Relaxed surfaces of TlIn3F6 (P4/mmm)

Miller indices refer to the conventional cell with roughly a = 4.5 Å, c = 8.9 Å. A slab's termination, or an adsorbate's site, needn't be the most stable one. Unless it was free, the lattice is the bulk crystal's, which may come from another functional.

A (102) slab (24 F, 12 In and 4 Tl atoms), relaxed in r2SCAN+rVV10 with the first 20 atoms held:
40
Lattice="4.4289 0 0 0 12.5771 0 0 0 28.8364" pbc="T T F"
F 2.214 7.779 11.916
F 2.214 4.779 12.06
F 2.214 11.068 12.06
F 2.214 1.78 12.204
F 0 6.219 13.488
In 2.214 0.081 13.638
Tl 0 3.22 13.632
In 2.214 6.358 13.627
In 0 9.508 13.632
F 0 0.22 13.776
F 2.214 4.659 15.06
F 2.214 1.66 15.204
F 2.214 7.949 15.204
F 2.214 11.238 15.348
F 0 3.1 16.633
Tl 0 0.1 16.776
In 2.214 3.239 16.771
In 0 6.389 16.776
In 2.214 9.539 16.782
F 0 9.678 16.92
In 2.214 0.413 7.138
F 0 0.262 8.036
F 2.214 2.028 8.894
F 2.214 11.856 9.362
In 0 0.194 10.193
In 2.214 9.734 10.176
Tl 0 7.048 10.494
In 2.214 3.202 10.582
F 0 3.407 10.655
F 0 9.499 11.333
F 2.214 5.14 18.022
F 2.214 7.8 18.21
F 2.214 10.691 18.568
F 2.214 2.24 18.676
F 0 6.352 19.573
In 2.214 6.349 19.762
Tl 0 9.544 19.825
In 0 3.053 19.937
F 2.214 4.6 20.756
F 2.214 7.96 20.947

A (112) slab (24 F, 12 In and 4 Tl atoms), relaxed in r2SCAN+rVV10 with the first 18 atoms held:
40
Lattice="6.2634 0 0 0 10.9066 0 0 0 27.4535" pbc="T T F"
F 1.566 8.071 12.328
F 4.698 8.071 12.328
In 0 0.058 12.445
F 3.132 0.058 12.445
F 0 5.511 12.445
Tl 3.132 5.511 12.445
F 1.566 2.952 12.562
F 4.698 2.952 12.562
In 3.132 1.892 13.731
In 0 7.332 13.722
F 1.566 6.272 14.891
F 4.698 6.272 14.891
Tl 0 3.713 15.009
F 3.132 3.713 15.009
F 0 9.166 15.009
In 3.132 9.166 15.009
F 1.566 1.153 15.126
F 4.698 1.153 15.126
F 1.431 2.706 8.547
In 0.956 0.544 8.599
In 3.604 3.035 9.026
F 3.124 0.88 9.657
Tl 0.26 7.594 10.168
F 2.372 4.373 10.324
In 3.259 9.657 10.538
F 5.48 9.944 10.627
F 0.443 1.348 10.707
In 0.235 3.639 10.697
In 0.014 0.106 16.092
In 3.131 5.567 16.496
F 2.633 7.89 16.819
F 4.719 10.036 17.098
F 6.059 1.732 17.298
F 1.552 10.299 17.312
Tl 3.491 1.848 17.854
F 6.234 7.86 18.238
In 1.851 8.686 18.745
In 4.658 9.184 19.129
F 4.097 0.241 19.537
F 0.292 9.676 19.911

A (001) slab (12 F, 6 In and 2 Tl atoms), relaxed in r2SCAN+rVV10 with the first 10 atoms held:
20
Lattice="4.4289 0 0 0 4.4289 0 0 0 30.2296" pbc="T T F"
In 0 0 11.664
F 2.214 2.214 11.664
In 2.214 2.214 13.904
F 2.214 0 14.101
F 0 2.214 14.101
Tl 0 0 16.129
F 2.214 2.214 16.129
F 2.214 0 18.157
F 0 2.214 18.157
In 2.214 2.214 18.353
Tl 0 0 7.295
F 2.214 2.214 7.301
F 2.214 0 9.155
F 0 2.214 9.155
In 2.214 2.214 9.413
F 2.214 2.214 20.313
In 0 0 20.994
F 2.214 0 22.221
F 0 2.214 22.221
In 2.214 2.214 23.281
